Relaxed surfaces of RbPrZnS3 (Pnma)

Miller indices refer to the conventional cell with roughly a = 11.8 Å, b = 4.2 Å, c = 12.6 Å. A slab's termination, or an adsorbate's site, needn't be the most stable one. Unless it was free, the lattice is the bulk crystal's, which may come from another functional.

A (013) slab (16 Pr, 16 Rb, 48 S and 16 Zn atoms), relaxed in r2SCAN+rVV10:
96
Lattice="11.3356 0 0 0 17.616 0 0 0 26.8567" pbc="T T F"
S 6.309 0.845 7.995
S 10.695 9.653 7.995
Rb 7.599 3.781 8.143
Rb 9.404 12.589 8.143
Zn 8.414 0.312 8.414
Zn 8.59 9.12 8.414
S 8.204 6.879 8.666
S 8.799 15.687 8.666
S 1.112 4.466 8.774
Pr 0.016 7.049 8.773
S 4.555 13.274 8.774
Pr 5.651 15.857 8.773
S 10.099 1.618 9.099
S 6.904 10.426 9.099
Rb 3.626 2.255 9.412
S 2.621 7.864 9.409
Rb 2.042 11.063 9.412
S 3.047 16.672 9.409
S 5.083 5.256 9.746
S 0.585 14.064 9.746
Zn 2.815 5.569 9.903
Pr 5.496 8.108 9.875
Zn 2.852 14.377 9.903
Pr 0.171 16.916 9.875
Zn 8.44 6.255 10.93
Zn 8.564 15.063 10.93
Pr 11.094 3.703 11.188
Pr 5.91 12.511 11.188
Rb 7.535 0.847 11.442
S 10.699 6.61 11.369
Rb 9.469 9.655 11.442
S 6.304 15.418 11.369
S 8.104 3.997 11.535
S 8.899 12.805 11.535
S 1.19 1.277 11.791
S 4.478 10.085 11.791
S 6.912 7.509 12.211
S 10.091 16.317 12.211
S 2.446 4.732 12.263
S 3.222 13.54 12.263
Pr 5.369 4.996 12.57
Rb 1.992 7.998 12.589
Pr 0.299 13.804 12.57
Rb 3.675 16.806 12.589
S 5.021 2.192 12.771
S 0.647 11 12.771
Zn 2.774 2.499 13.012
Zn 2.894 11.307 13.012
Zn 8.441 3.289 13.845
Zn 8.562 12.097 13.845
S 10.689 3.596 14.086
S 6.315 12.404 14.086
Pr 11.037 0.793 14.287
Rb 9.343 6.599 14.268
Pr 5.966 9.601 14.287
Rb 7.66 15.407 14.268
S 8.114 1.056 14.594
S 4.423 7.087 14.645
S 8.89 9.864 14.594
S 1.244 15.895 14.645
S 6.858 4.512 15.066
S 10.146 13.32 15.066
S 2.437 1.791 15.322
S 3.231 10.599 15.322
Rb 1.867 4.941 15.414
Rb 3.801 13.749 15.414
S 0.637 7.986 15.488
S 5.031 16.794 15.488
Pr 5.426 2.085 15.668
Pr 0.242 10.893 15.668
Zn 2.896 8.341 15.927
Zn 2.772 17.149 15.927
Zn 8.483 0.219 16.954
Pr 5.839 6.488 16.982
Zn 8.52 9.027 16.954
Pr 11.164 15.296 16.982
S 10.751 0.533 17.11
S 6.253 9.341 17.11
Rb 9.294 3.533 17.445
S 8.715 6.732 17.448
Rb 7.71 12.341 17.445
S 8.289 15.54 17.448
S 4.432 4.17 17.758
S 1.236 12.978 17.758
S 6.78 1.322 18.083
Pr 11.319 7.547 18.084
S 10.223 10.13 18.083
Pr 5.684 16.355 18.084
S 3.132 7.717 18.19
S 2.536 16.525 18.19
Zn 2.746 5.476 18.443
Zn 2.922 14.284 18.443
Rb 1.931 2.007 18.714
Rb 3.737 10.815 18.714
S 0.641 4.943 18.862
S 5.027 13.751 18.862
